Relaxed surfaces of Hf3N2 (R-3m)

Miller indices refer to the conventional cell with roughly a = 3.2 Å, c = 23.3 Å. A slab's termination, or an adsorbate's site, needn't be the most stable one. Unless it was free, the lattice is the bulk crystal's, which may come from another functional.

A (0001) slab (Hf3N2), relaxed in r2SCAN:
5
Lattice="3.2091 0 0 -1.6045 2.7792 0 0 0 20.2631" pbc="T T F"
Hf 0 0 7.518
N 1.605 0.926 8.86
Hf 0 1.853 10.132
N 0 0 11.403
Hf 1.605 0.926 12.745

A (0001) slab with H added as an adsorbate (HHf9N6), relaxed in r2SCAN with the first 9 atoms held:
16
Lattice="0 5.5583 0 -4.8136 2.7792 0 0 0 20.2631" pbc="T T F"
Hf 0 0 6.268
Hf -1.605 2.779 6.268
Hf -3.209 5.558 6.268
N -1.605 0.926 7.61
N -3.209 3.706 7.61
N 0 3.706 7.61
Hf -3.209 1.853 8.882
Hf 0 1.853 8.882
Hf -1.605 4.632 8.882
N 0 0 10.135
N -1.605 2.779 10.171
N -3.209 5.558 10.171
Hf -1.574 0.909 11.496
Hf -3.24 3.688 11.496
Hf 0 3.742 11.496
H 0 0 12.592

A (0001) slab with H added as an adsorbate (HHf9N6), relaxed in r2SCAN with the first 9 atoms held:
16
Lattice="0 5.5583 0 -4.8136 2.7792 0 0 0 20.2631" pbc="T T F"
Hf 0 0 6.268
Hf -1.605 2.779 6.268
Hf -3.209 5.558 6.268
N -1.605 0.926 7.61
N -3.209 3.706 7.61
N 0 3.706 7.61
Hf -3.209 1.853 8.882
Hf 0 1.853 8.882
Hf -1.605 4.632 8.882
N 0 0.024 10.164
N -1.583 2.767 10.164
N -3.23 5.546 10.164
Hf -3.191 3.695 11.474
Hf 0 3.728 11.474
Hf -1.623 6.474 11.474
H 0 1.854 12.369
